Relaxed structures from a DFT study of Ge on In's site at the I1 stacking fault on (0001) in InN (P63mc)

They can include metastable forms and reference structures, such as a clean host or a free molecule. Learned potentials proposed many of the starting structures, and made any amorphous part.

A guest at one site (GeIn107N108, charge +1), relaxed in r2SCAN:
216
Lattice="10.6427 -6.1446 0 0 12.2892 0 -1.7738 1.0241 25.7689" pbc="T T T"
N 5.321 -3.068 2.148
N 8.872 -3.074 2.148
N 3.547 0.02 2.108
N 1.79 3.063 2.108
N 5.304 3.063 2.108
N 8.865 3.071 2.148
N 0.003 6.143 2.148
N 7.092 6.143 2.148
N 1.773 9.221 2.148
N -0.001 0 2.152
N 7.096 0 2.152
N 3.547 6.146 2.152
In 7.095 -4.096 2.849
In 1.779 -1.018 2.838
In 5.315 -1.018 2.838
In 8.871 -1.025 2.85
In 0.008 2.051 2.838
In 7.087 2.051 2.838
In 1.776 5.113 2.838
In 5.319 5.113 2.838
In 8.867 5.12 2.85
In 0 8.193 2.849
In 3.547 8.195 2.85
In 3.547 2.049 2.86
N 7.095 -4.096 5.014
N 1.778 -1.02 5.005
N 5.317 -1.021 5.005
N 8.869 -1.023 5.015
N 3.548 2.049 5.018
N 0.005 2.051 5.005
N 7.091 2.051 5.005
N 1.774 5.116 5.005
N 5.321 5.116 5.005
N 8.869 5.121 5.015
N 0 8.194 5.014
N 3.548 8.193 5.015
In 5.321 -3.069 5.71
In 8.871 -3.073 5.71
In 0.002 0.002 5.707
In 3.548 -0.001 5.719
In 7.093 0.002 5.707
In 1.773 3.073 5.718
In 5.323 3.074 5.719
In 8.867 3.072 5.71
In 0.002 6.144 5.71
In 3.548 6.143 5.707
In 7.093 6.144 5.71
In 1.774 9.22 5.71
N 5.322 -3.07 7.879
N 8.87 -3.073 7.879
N 0.001 0 7.877
N 3.548 0 7.885
N 7.095 0.001 7.876
N 1.774 3.073 7.884
N 5.322 3.073 7.885
N 8.868 3.072 7.879
N 0.001 6.145 7.879
N 3.548 6.145 7.877
N 7.094 6.144 7.879
N 1.774 9.219 7.879
In 7.095 -4.096 8.575
In 1.773 -1.024 8.579
In 5.324 -1.024 8.579
In 8.869 -1.023 8.574
In 0 2.048 8.577
In 3.548 2.049 8.58
In 7.097 2.047 8.579
In 1.775 5.122 8.577
In 5.321 5.122 8.579
In 8.869 5.121 8.574
In 0.001 8.194 8.575
In 3.548 8.194 8.574
N 1.774 -1.024 10.75
N 5.324 -1.024 10.749
N 8.869 -1.024 10.747
N 0 2.048 10.747
N 3.548 2.048 10.75
N 7.097 2.047 10.749
N 1.774 5.121 10.747
N 5.322 5.121 10.75
N 8.868 5.12 10.746
N 0.001 8.195 10.747
N 3.548 8.194 10.746
N 7.094 8.192 10.747
In 5.322 -3.073 11.444
In 8.868 -3.073 11.441
In 3.549 -0.001 11.443
In 7.096 0 11.448
In 1.774 3.073 11.442
In 5.323 3.072 11.443
In 8.87 3.073 11.444
In 0 6.146 11.441
In 3.547 6.146 11.442
In 7.096 6.145 11.446
In 1.774 9.217 11.446
In -0.002 12.289 11.442
N 5.321 -3.073 13.626
N 8.867 -3.074 13.621
N 3.55 -0.001 13.623
N 7.095 0 13.63
N 1.773 3.072 13.622
N 5.323 3.07 13.623
N 8.869 3.072 13.626
N 0 6.146 13.621
N 3.546 6.147 13.622
N 7.095 6.144 13.629
N 1.774 9.216 13.629
N -0.003 12.288 13.622
In 8.87 -5.12 14.323
In 7.096 -2.051 14.321
In 3.548 -2.047 14.321
In 1.773 1.021 14.31
In 5.32 1.024 14.323
In 8.871 1.024 14.321
In -0.003 4.098 14.31
In 3.55 4.097 14.31
In 7.094 4.094 14.321
In 1.773 7.167 14.323
In 5.319 7.168 14.321
In -0.001 10.242 14.321
N 8.872 -5.12 16.503
N 7.098 -2.054 16.499
N 3.548 -2.045 16.499
N 1.773 1.02 16.485
N 5.317 1.025 16.503
N 8.873 1.022 16.499
N -0.004 4.096 16.484
N 3.549 4.096 16.485
N 7.091 4.091 16.499
N 1.773 7.163 16.503
N 5.316 7.166 16.499
N -0.002 10.244 16.499
In 1.773 3.071 17.147
In 8.875 -3.07 17.187
In 0.006 0.003 17.187
In 3.541 0.003 17.187
In 7.095 -0.002 17.174
In 5.314 3.074 17.187
In 8.868 3.071 17.181
In 0 6.136 17.187
In 3.546 6.136 17.187
In 7.094 6.143 17.174
In 1.773 9.216 17.174
In 5.321 9.215 17.181
N 7.096 -0.002 19.35
N 1.773 3.071 19.314
N 7.093 6.142 19.35
N 8.889 -3.066 19.374
N 0.017 0.013 19.374
N 3.529 0.013 19.374
N 5.3 3.079 19.374
N 8.868 3.071 19.361
N 0.003 6.121 19.374
N 3.543 6.121 19.374
N 1.773 9.217 19.35
N 5.321 9.215 19.361
In 7.101 -2.05 20.036
In 3.544 -2.044 20.036
In 5.325 1.02 20.03
In 8.872 1.017 20.036
In 7.088 4.094 20.036
In 1.773 7.172 20.031
In 5.317 7.162 20.036
In 8.864 7.165 20.031
In 0.002 10.245 20.036
In 1.773 1.062 20.054
In 0.033 4.075 20.054
In 3.513 4.075 20.053
N 7.134 -2.064 22.21
N 3.539 -2.008 22.21
N 5.329 1.018 22.199
N 8.9 0.996 22.21
N 7.055 4.081 22.21
N 5.288 7.14 22.21
N 1.773 7.178 22.199
N 8.859 7.163 22.199
N 0.007 10.281 22.21
N 1.773 1.261 22.283
N 0.206 3.976 22.283
N 3.34 3.976 22.282
In 8.907 -3.095 22.901
In 0 0.043 22.901
In 3.546 0.043 22.901
In 7.105 -0.007 22.898
In 5.282 3.05 22.901
Ge 1.773 3.071 22.907
In 8.868 3.071 22.888
In 0.037 6.121 22.901
In 3.509 6.121 22.901
In 7.083 6.137 22.898
In 1.773 9.228 22.898
In 5.321 9.216 22.888
N 1.773 3.072 24.818
N 5.321 -3.073 25.052
N 8.876 -3.077 25.056
N 0 0.008 25.056
N 3.547 0.008 25.056
N 7.098 -0.002 25.06
N 5.313 3.068 25.056
N 8.868 3.072 25.052
N 0.007 6.14 25.056
N 3.54 6.14 25.056
N 7.091 6.143 25.06
N 1.773 9.22 25.06
In 1.773 1.035 25.715
In 0.009 4.09 25.715
In 3.537 4.09 25.715
In 7.097 -2.051 25.753
In 3.548 -2.045 25.753
In 5.328 1.02 25.762
In 7.092 4.093 25.753
In -1.771 7.168 25.753
In 1.773 7.176 25.762
In 5.317 7.168 25.753
In 8.861 7.164 25.762
In -0.002 10.244 25.753

A guest at one site (GeIn107N108, charge +1), relaxed in r2SCAN:
216
Lattice="10.6427 -6.1446 0 0 12.2892 0 -1.7738 1.0241 25.7689" pbc="T T T"
Ge 0 -0.001 -0.001
N 0 0 1.91
N 8.869 -3.081 2.148
N 3.54 0.004 2.148
N 7.095 0 2.145
N 1.773 3.063 2.148
N 8.876 3.077 2.148
N 3.548 6.144 2.145
N 7.103 6.148 2.148
N 1.766 9.221 2.148
N 5.318 -3.071 2.152
N 5.324 3.074 2.152
N 0 6.14 2.152
In 1.764 -1.019 2.807
In 5.319 -1.022 2.845
In 8.868 -1.028 2.845
In 0 2.036 2.807
In 7.099 2.048 2.845
In 1.775 5.117 2.845
In 5.324 5.123 2.845
In 8.879 5.126 2.807
In 3.544 8.193 2.845
In 7.088 -4.093 2.854
In 3.554 2.052 2.854
In 0 8.184 2.854
N 7.094 -4.096 5.013
N 1.757 -1.015 4.969
N 5.318 -1.023 5.009
N 8.869 -1.028 5.009
N 0 2.028 4.969
N 3.549 2.048 5.013
N 7.098 2.05 5.009
N 1.774 5.117 5.009
N 5.325 5.122 5.009
N 8.886 5.13 4.969
N 0 8.191 5.013
N 3.545 8.194 5.009
In 5.319 -3.071 5.711
In 8.875 -3.078 5.699
In 0 0 5.721
In 3.54 -0.003 5.699
In 7.095 0 5.71
In 1.768 3.066 5.699
In 5.323 3.073 5.711
In 8.871 3.08 5.699
In 0 6.142 5.711
In 3.548 6.144 5.71
In 7.103 6.142 5.699
In 1.772 9.225 5.699
N 5.321 -3.073 7.876
N 8.873 -3.075 7.866
N 0 0 7.879
N 3.543 -0.003 7.866
N 7.095 0 7.875
N 1.769 3.069 7.866
N 5.321 3.072 7.876
N 8.869 3.077 7.866
N 0 6.145 7.876
N 3.547 6.144 7.875
N 7.1 6.142 7.866
N 1.773 9.222 7.866
In 7.097 -4.098 8.568
In 1.775 -1.025 8.58
In 5.319 -1.023 8.571
In 8.869 -1.026 8.571
In 0 2.049 8.58
In 3.545 2.047 8.568
In 7.097 2.049 8.571
In 1.773 5.118 8.571
In 5.323 5.122 8.571
In 8.868 5.12 8.58
In 0 8.195 8.568
In 3.545 8.194 8.571
N 7.095 -4.097 10.738
N 1.774 -1.024 10.746
N 5.32 -1.023 10.74
N 8.868 -1.025 10.74
N 0 2.048 10.746
N 3.547 2.047 10.738
N 7.096 2.049 10.74
N 1.773 5.119 10.74
N 5.322 5.121 10.74
N 8.869 5.121 10.746
N 0 8.194 10.738
N 3.546 8.193 10.74
In 5.32 -3.072 11.437
In 8.867 -3.072 11.442
In 0 0 11.445
In 3.548 0.001 11.443
In 7.095 0.001 11.439
In 1.775 3.073 11.442
In 5.32 3.072 11.438
In 8.869 3.071 11.442
In -0.001 6.145 11.438
In 3.547 6.144 11.439
In 7.094 6.146 11.442
In 1.773 9.216 11.443
N 5.319 -3.072 13.615
N 8.868 -3.072 13.619
N 0 0 13.622
N 3.548 0 13.62
N 7.095 0.001 13.618
N 1.775 3.073 13.619
N 5.32 3.072 13.617
N 8.869 3.071 13.619
N -0.001 6.146 13.617
N 3.546 6.144 13.618
N 7.094 6.145 13.619
N 1.774 9.216 13.62
In 8.868 -5.12 14.316
In 3.547 -2.049 14.32
In 7.092 -2.047 14.315
In 1.774 1.025 14.317
In 5.321 1.025 14.318
In 8.868 1.023 14.32
In 0 4.097 14.315
In 3.547 4.097 14.32
In 7.094 4.095 14.315
In 1.773 7.168 14.318
In 5.319 7.17 14.315
In -0.001 10.239 14.317
N 8.868 -5.121 16.49
N 3.547 -2.049 16.496
N 7.092 -2.048 16.488
N 1.775 1.026 16.49
N 5.321 1.024 16.493
N 8.868 1.024 16.496
N 0.001 4.097 16.488
N 3.547 4.096 16.496
N 7.095 4.094 16.488
N 1.773 7.168 16.493
N 5.319 7.17 16.488
N -0.002 10.238 16.49
In 5.322 -3.073 17.184
In 8.868 -3.069 17.171
In 0.002 -0.002 17.171
In 3.546 0.001 17.182
In 7.093 -0.002 17.182
In 1.772 3.072 17.184
In 5.323 3.072 17.182
In 8.868 3.073 17.184
In 0 6.143 17.182
In 3.548 6.146 17.182
In 7.092 6.143 17.171
In 1.771 9.216 17.182
N 8.868 -3.069 19.345
N 0.002 -0.002 19.346
N 7.092 6.143 19.345
N 5.325 -3.075 19.364
N 3.544 0.003 19.36
N 7.093 -0.005 19.36
N 1.77 3.07 19.364
N 5.326 3.073 19.36
N 8.868 3.076 19.364
N 0.001 6.139 19.36
N 3.551 6.148 19.36
N 1.768 9.218 19.36
In 8.868 -5.121 20.008
In 7.101 -2.053 20.048
In 3.546 -2.048 20.036
In 1.767 1.02 20.048
In 5.321 1.024 20.042
In 8.868 1.023 20.035
In -0.007 4.092 20.048
In 3.548 4.097 20.035
In 7.095 4.103 20.048
In 1.773 7.168 20.042
In 5.328 7.165 20.048
In -0.001 10.248 20.048
N 8.869 -5.121 22.175
N 7.112 -2.063 22.235
N 3.546 -2.048 22.211
N 1.752 1.016 22.235
N 5.321 1.024 22.222
N 8.869 1.022 22.211
N -0.018 4.082 22.235
N 3.549 4.097 22.211
N 7.098 4.118 22.235
N 1.773 7.168 22.222
N 5.342 7.16 22.235
N -0.004 10.263 22.235
In 5.317 -3.07 22.892
In 8.869 -3.112 22.915
In -0.034 0.019 22.914
In 3.541 0 22.897
In 7.098 -0.006 22.897
In 1.778 3.074 22.891
In 5.325 3.077 22.897
In 8.869 3.067 22.891
In -0.003 6.138 22.897
In 3.554 6.145 22.897
In 7.129 6.164 22.914
In 1.77 9.222 22.897
N 8.869 -3.311 25.144
N 5.313 -3.068 25.061
N 3.508 0.014 25.071
N 7.102 -0.042 25.071
N -0.207 0.119 25.143
N 1.782 3.077 25.06
N 5.353 3.099 25.071
N 8.869 3.062 25.06
N -0.007 6.103 25.071
N 3.587 6.158 25.071
N 7.302 6.263 25.143
N 1.742 9.243 25.071
In 5.321 1.024 25.749
In 1.774 7.168 25.749
In 7.096 -2.093 25.762
In 3.537 -2.042 25.759
In 1.735 1.045 25.762
In -0.001 4.051 25.762
In 3.558 4.102 25.759
In 7.133 4.119 25.762
In -1.774 7.156 25.759
In 5.36 7.19 25.762
In -0.038 10.263 25.762
